Relaxed surfaces of ZnAl10O16 (R3m)

Miller indices refer to the conventional cell with roughly a = 5.7 Å, c = 27.4 Å. A slab's termination, or an adsorbate's site, needn't be the most stable one. Unless it was free, the lattice is the bulk crystal's, which may come from another functional.

A (10-17) slab (40 Al, 64 O and 4 Zn atoms), relaxed in r2SCAN+rVV10 with the first 40 atoms held:
108
Lattice="5.6473 0 0 -2.8236 14.5452 0 0 0 26.1892" pbc="T T F"
O 0 5.673 11.445
Al 2.824 1.518 11.64
O -1.427 12.972 11.622
O 1.427 12.972 11.622
O 2.824 5.652 11.667
Al 2.824 11.788 11.821
Al 1.455 4.396 11.983
Al 4.192 4.396 11.983
O 2.824 3.187 12.149
Al 0 7.388 12.1
O -1.587 10.353 12.129
O 1.587 10.353 12.129
O 0 3.143 12.213
Al 2.824 9.067 12.605
O 2.824 0.416 13.035
O 0 0.325 13.122
O 1.517 7.735 13.074
O 4.13 7.735 13.074
Zn 0 10.711 13.154
Al -1.428 13.684 13.32
Al 1.428 13.684 13.32
Al 2.824 6.256 13.453
Al 0 1.99 13.673
O 1.408 5.112 13.67
O 4.24 5.112 13.67
O 2.824 12.343 13.718
O 0 12.51 13.833
O 2.824 9.51 14.477
O 1.427 2.264 14.654
O 4.22 2.264 14.654
Al 0 5.355 14.673
O 0 9.489 14.7
Al 2.824 1.08 14.854
Al -1.369 8.233 15.015
Al 1.369 8.233 15.015
Al 2.824 11.225 15.132
O 0 7.025 15.181
O 2.824 6.98 15.245
O -1.237 14.19 15.161
O 1.237 14.19 15.161
O 2.824 7.102 6.932
O 0 7.128 7.003
Al 1.397 5.939 7.419
Al 4.25 5.939 7.419
O -1.473 11.796 7.449
O 1.473 11.796 7.449
O 2.824 4.742 7.673
O 0 4.788 7.715
Al 2.824 8.639 7.737
Al 0 12.009 8.161
Al 2.824 12.219 8.365
O 2.824 1.707 8.47
O -1.387 9.115 8.559
O 1.387 9.115 8.559
O 0 1.793 8.682
Al 0 7.893 8.688
O 2.824 13.927 8.818
Al 1.372 0.636 8.993
Al 4.276 0.636 8.993
Al 2.824 3.476 8.951
O 0 13.732 9.129
O -1.242 6.519 9.169
O 1.242 6.519 9.169
Al 0 5.133 9.552
O 0 11.142 9.896
O 1.325 3.872 10.036
O 4.322 3.872 10.036
O 2.824 11.141 9.961
Zn 2.824 6.828 10.189
Al -1.422 9.842 10.271
Al 1.422 9.842 10.271
Al 0 2.409 10.407
O 1.398 1.21 10.702
O 4.249 1.21 10.702
O 0 8.586 10.689
Al 0 12.803 10.693
O 2.824 8.677 10.783
Al 0 12.947 15.634
O 0 4.243 16.055
O -1.316 11.526 16.057
O 1.316 11.526 16.057
O 2.824 4.158 16.223
Zn 2.824 14.518 16.312
Al 1.425 2.935 16.376
Al 4.222 2.935 16.376
Al 0 10.102 16.543
O 2.824 1.653 16.706
Al 2.824 5.865 16.744
O -1.411 8.919 16.746
O 1.411 8.919 16.746
O 0 1.811 16.816
Al 2.824 9.282 17.639
O 0 13.328 17.553
O 2.824 13.144 17.697
Al 0 4.934 17.82
O 1.449 5.989 17.797
O 4.198 5.989 17.797
Al -1.437 12.068 17.883
Al 1.437 12.068 17.883
O 0 10.958 18.191
Al 2.824 0.623 18.268
O 1.166 3.472 18.3
O 4.481 3.472 18.3
O 2.824 10.823 18.392
Al 0 1.869 18.66
Zn 2.824 4.226 18.666
O 1.364 0.878 19.067
O 4.283 0.878 19.067

A (11-23) slab (40 Al, 64 O and 4 Zn atoms), relaxed in r2SCAN+rVV10 with the first 41 atoms held:
108
Lattice="9.59 0 0 1.6628 9.639 0 0 0 25.1699" pbc="T T F"
Al 9.594 8.271 10.495
Zn 9.594 4.962 10.671
O 9.575 1.657 10.841
O 10.454 6.674 10.845
O 4.842 1.649 10.856
O 5.671 6.469 10.864
Al 6.239 4.739 11.081
Al 2.451 9.523 11.183
Al 7.045 9.563 11.164
O 2.173 2.916 11.449
O 7.959 7.788 11.385
O 3.125 7.733 11.486
O 7.065 2.979 11.586
Al 3.018 4.442 11.628
Al 4.796 7.444 12.017
O 10.454 8.847 12.025
O 4.768 4.14 12.184
O 5.671 8.943 12.207
O 9.519 4.045 12.359
Al 0.788 2.336 12.514
Al 5.382 2.33 12.47
Al 1.609 7.157 12.546
O 1.351 0.603 12.781
O 6.079 0.606 12.777
O 7.065 5.275 12.833
O 2.173 5.424 12.811
Al 7.88 6.912 12.997
Al 7.932 3.595 13.189
Zn 7.931 0.286 13.365
O 8.791 1.997 13.539
O 9.575 6.62 13.535
O 4.008 1.793 13.558
O 4.842 6.612 13.55
Al 4.576 0.063 13.776
Al 10.378 4.846 13.877
Al 5.382 4.887 13.858
O 6.296 3.111 14.079
O 2.173 7.879 14.143
O 1.462 3.056 14.181
O 7.065 7.942 14.281
Al 3.018 9.405 14.323
O 1.743 3.639 6.943
O 2.911 0.361 7.295
Al 2.301 1.979 7.293
O 8.65 4.636 7.345
O 0.549 1.511 7.527
Al 9.475 3.14 7.825
Al 8.986 6.312 7.935
Zn 2.371 9.319 8.043
O 5.551 1.367 8.063
O 7.08 6.288 8.123
O 1.177 6.162 8.247
Al 7.204 4.463 8.547
Al 2.094 4.579 8.472
O 3.622 7.753 8.584
Al 7.871 9.551 8.627
O 8.788 7.99 8.662
O 3.091 2.699 8.804
O 7.957 2.772 8.799
Al 4.734 9.09 8.792
Al 4.829 2.435 9.263
O 0.782 3.657 9.316
O 5.671 4 9.385
O 6.41 8.763 9.445
O 1.537 8.74 9.643
Al 2.385 7.01 9.724
Al 6.994 6.989 9.812
O 2.1 0.458 9.941
O 2.944 5.24 9.945
Al 1.677 2.189 9.993
O 7.784 5.269 10.139
O 7.052 0.343 10.167
Al 7.898 1.961 10.381
O 8.779 4.212 14.687
O 4.697 9.013 14.669
Al 3.111 2.65 14.775
O 3.963 4.213 14.794
O 9.44 8.92 14.996
Al 10.383 7.321 15.143
Al 5.356 7.396 15.281
O 5.582 0.655 15.37
O 0.52 0.821 15.507
Al 9.541 2.6 15.474
O 1.363 5.631 15.45
O 6.078 5.563 15.498
Al 6.294 2.214 15.696
Zn 7.92 5.266 15.995
Al 7.818 8.685 16.012
O 7.958 1.907 16.154
Al 8.612 0.235 16.338
O 3.119 1.721 16.256
Al 4.539 4.861 16.369
O 4.036 6.588 16.408
O 8.768 6.904 16.408
O 1.544 8.21 16.627
O 6.199 8.302 16.704
O 5.451 3.296 16.839
O 10.03 3.551 16.905
Al 1.563 4.828 17.066
Al 3.506 0.011 17.415
O 3.212 4.234 17.484
Al 2.96 7.486 17.451
O 9.028 9.141 17.526
Al 3.952 2.572 17.577
Al 9.814 7.561 17.682
O 3.775 8.838 18.031
O 1.498 6.357 18.146
O 4.207 1.175 18.5

A (11-20) slab (60 Al, 96 O and 6 Zn atoms), relaxed in r2SCAN+rVV10 with the first 66 atoms held:
162
Lattice="9.59 0 0 -3.3255 9.1987 0 0 0 31.0928" pbc="T T F"
O -2.462 8.537 12.548
O 5.403 6.352 12.617
O 2.173 1.662 12.707
Al 5.382 2.839 12.68
Al 0.788 2.875 12.706
O 4.008 4.052 12.727
O 0.51 6.261 12.738
Al -0.875 7.474 12.739
O 2.345 8.651 12.719
O 7.065 1.752 12.828
Al 3.719 7.438 12.766
O -0.799 3.937 12.898
Zn 0.004 0.001 14.135
Al 6.239 0.469 14.135
Al 3.018 1.091 14.135
O 4.768 1.724 14.135
O -0.071 1.923 14.135
Al 7.932 2.867 14.135
O 6.296 3.88 14.135
O 1.462 3.995 14.135
Al 3.134 4.6 14.135
Al -0.053 5.202 14.135
Al 6.217 5.715 14.135
O -1.677 6.328 14.135
O 3.179 6.345 14.135
O -0.312 8.536 14.135
O 4.416 8.53 14.135
O 7.065 1.752 15.441
O -0.799 3.937 15.371
O 4.008 4.052 15.542
O 0.51 6.261 15.531
Al 3.719 7.438 15.503
Al -0.875 7.474 15.53
O 2.173 1.662 15.562
Al 5.382 2.839 15.59
Al 0.788 2.875 15.563
O 2.345 8.651 15.551
O 5.403 6.352 15.652
O -2.462 8.537 15.722
Al 4.796 0 16.958
Al 1.609 0.602 16.958
Al 7.88 1.115 16.958
O -0.015 1.728 16.958
O 4.842 1.745 16.958
O 1.351 3.937 16.958
O 6.079 3.931 16.958
Zn -1.659 4.601 16.958
Al 4.576 5.068 16.958
Al 1.355 5.69 16.958
O 3.105 6.323 16.958
O -1.734 6.522 16.958
Al 6.269 7.467 16.958
O 4.633 8.479 16.958
O -0.201 8.595 16.958
O -2.462 8.537 18.195
Al 5.382 2.839 18.327
O 5.403 6.352 18.265
O 2.173 1.662 18.355
Al 0.788 2.875 18.353
O 4.008 4.052 18.374
O 0.51 6.261 18.385
Al 3.719 7.438 18.413
Al -0.875 7.474 18.387
O 2.345 8.651 18.366
O 7.065 1.752 18.476
O -0.799 3.937 18.545
O 2.071 1.841 6.924
O 2.402 8.201 6.923
O -0.285 4.316 6.991
Al 0.795 2.956 7.201
O 4.614 5.532 7.402
Al 3.651 7.14 7.424
O -0.445 1.857 7.946
Al 2.871 1.212 8.322
Al 1.606 8.893 8.298
O 4.665 8.126 8.447
O 4.632 1.498 8.515
O 1.686 3.92 8.525
Al 3.283 4.724 8.527
Al -0.32 5.226 8.481
Al 6.09 5.507 8.537
O -1.845 6.221 8.533
O -0.187 8.627 8.475
Zn 9.402 0.117 8.605
O 6.407 3.747 8.554
Al 7.855 2.783 8.713
O 2.83 6.361 8.815
O -0.669 3.85 9.676
Al -0.975 7.487 9.732
O 2.024 1.633 9.827
Al 5.388 2.64 9.814
O 4.096 3.974 9.842
O 0.408 6.253 9.787
O 7.132 1.725 9.915
Al 3.748 7.477 9.944
O 2.281 8.565 9.927
Al 0.986 3.052 10.01
O -2.496 8.544 10.021
O 5.374 6.264 10.085
Al 4.767 0.009 11.329
Al 1.601 0.592 11.307
O 4.816 1.738 11.321
O 0.015 1.762 11.315
O 6.1 3.895 11.328
Zn 7.9 4.595 11.313
Al 4.61 5.02 11.306
Al 1.351 5.795 11.265
O -1.729 6.523 11.294
Al 6.271 7.422 11.314
O 4.648 8.485 11.312
O -0.232 8.598 11.288
Al 7.908 1.122 11.367
O 1.412 4.032 11.382
O 3.107 6.332 11.369
O 4.77 1.733 19.724
Al 6.245 5.722 19.726
O -0.251 8.632 19.711
Al 6.272 0.42 19.787
Al 3.013 1.196 19.828
O -0.066 1.924 19.799
Al 7.934 2.823 19.779
O 6.311 3.886 19.781
O 1.431 3.999 19.805
Al 3.104 4.608 19.764
Al -0.062 5.191 19.786
O 3.153 6.337 19.771
O -1.648 6.361 19.778
O 4.437 8.494 19.765
Zn 6.237 9.195 19.78
O 7.036 1.664 21.008
Al 5.411 2.878 21.149
O -0.833 3.944 21.071
Al -0.676 7.651 21.082
O 3.944 3.966 21.166
O 5.469 6.324 21.178
O 2.071 1.653 21.305
O 0.361 6.233 21.266
Al 3.725 7.24 21.279
O 2.433 8.573 21.25
Al 0.688 2.888 21.361
O -2.332 8.449 21.417
O 4.493 1.761 22.278
Al 6.192 7.383 22.38
Zn 7.739 4.716 22.488
O 4.744 8.347 22.539
Al 4.946 0.124 22.565
Al 1.343 0.627 22.612
Al 7.753 0.908 22.556
O -0.182 1.622 22.56
O 6.328 3.527 22.646
O 1.476 4.027 22.618
O 2.969 6.098 22.578
O 0.023 8.519 22.568
Al 3.269 4.293 22.795
Al 1.209 5.811 22.771
O -2.108 6.457 23.147
O 6.277 0.933 23.691
Al 5.314 2.541 23.669
Al -0.868 7.556 23.892
O -1.948 8.915 24.102
O 4.064 3.601 24.17
O 0.409 6.44 24.169
